Relaxed crystal structures

Bi2Ge3Se6 (R3m), relaxed in r2SCAN+rVV10:
{"group": "R3m", "cell": {"a": 3.968, "c": 62.151}, "sites": [["Bi", "3a", 0, 0, 0], ["Bi", "3a", 0, 0, 0.2685], ["Ge", "3a", 0, 0, 0.4526], ["Ge", "3a", 0, 0, 0.5388], ["Ge", "3a", 0, 0, 0.7291], ["Se", "3a", 0, 0, 0.0832], ["Se", "3a", 0, 0, 0.1852], ["Se", "3a", 0, 0, 0.3606], ["Se", "3a", 0, 0, 0.6346], ["Se", "3a", 0, 0, 0.8063], ["Se", "3a", 0, 0, 0.9083]]}

Ag2ZnGeSe4 (I-42m), relaxed in r2SCAN+rVV10:
{"group": "I-42m", "cell": {"a": 5.591, "c": 12.5}, "sites": [["Zn", "2a", 0, 0, 0], ["Ge", "2b", 0, 0, 0.5], ["Ag", "4d", 0, 0.5, 0.25], ["Se", "8i", 0.2567, 0.2567, 0.1128]]}

LiAgHgGeSe4 (I-4), relaxed in r2SCAN+rVV10:
{"group": "I-4", "cell": {"a": 5.837, "c": 11.788}, "sites": [["Hg", "2a", 0, 0, 0], ["Ge", "2b", 0, 0, 0.5], ["Ag", "2c", 0, 0.5, 0.25], ["Li", "2d", 0, 0.5, 0.75], ["Se", "8g", 0.2826, 0.2646, 0.1234]]}

Ag2CdGeSe4 (P-42m), relaxed in r2SCAN+rVV10:
{"group": "P-42m", "cell": {"a": 5.821, "c": 6.145}, "sites": [["Cd", "1a", 0, 0, 0], ["Ge", "1d", 0.5, 0.5, 0], ["Ag", "2f", 0.5, 0, 0.5], ["Se", "4n", 0.2693, 0.2693, 0.2353]]}

Ag2MgGeSe4 (P-42m), relaxed in r2SCAN+rVV10:
{"group": "P-42m", "cell": {"a": 5.77, "c": 6.116}, "sites": [["Mg", "1a", 0, 0, 0], ["Ge", "1d", 0.5, 0.5, 0], ["Ag", "2f", 0.5, 0, 0.5], ["Se", "4n", 0.2643, 0.2643, 0.2302]]}

Ag2CdGeSe4 (Pmn21), relaxed in r2SCAN+rVV10:
{"group": "Pmn2_1", "cell": {"a": 8.131, "b": 7.342, "c": 6.939}, "sites": [["Ag", "4b", 0.2595, 0.3175, 0], ["Cd", "2a", 0, 0.8562, 0.9683], ["Ge", "2a", 0, 0.1746, 0.4775], ["Se", "4b", 0.2349, 0.3402, 0.3718], ["Se", "2a", 0, 0.1838, 0.8191], ["Se", "2a", 0, 0.8758, 0.3536]]}
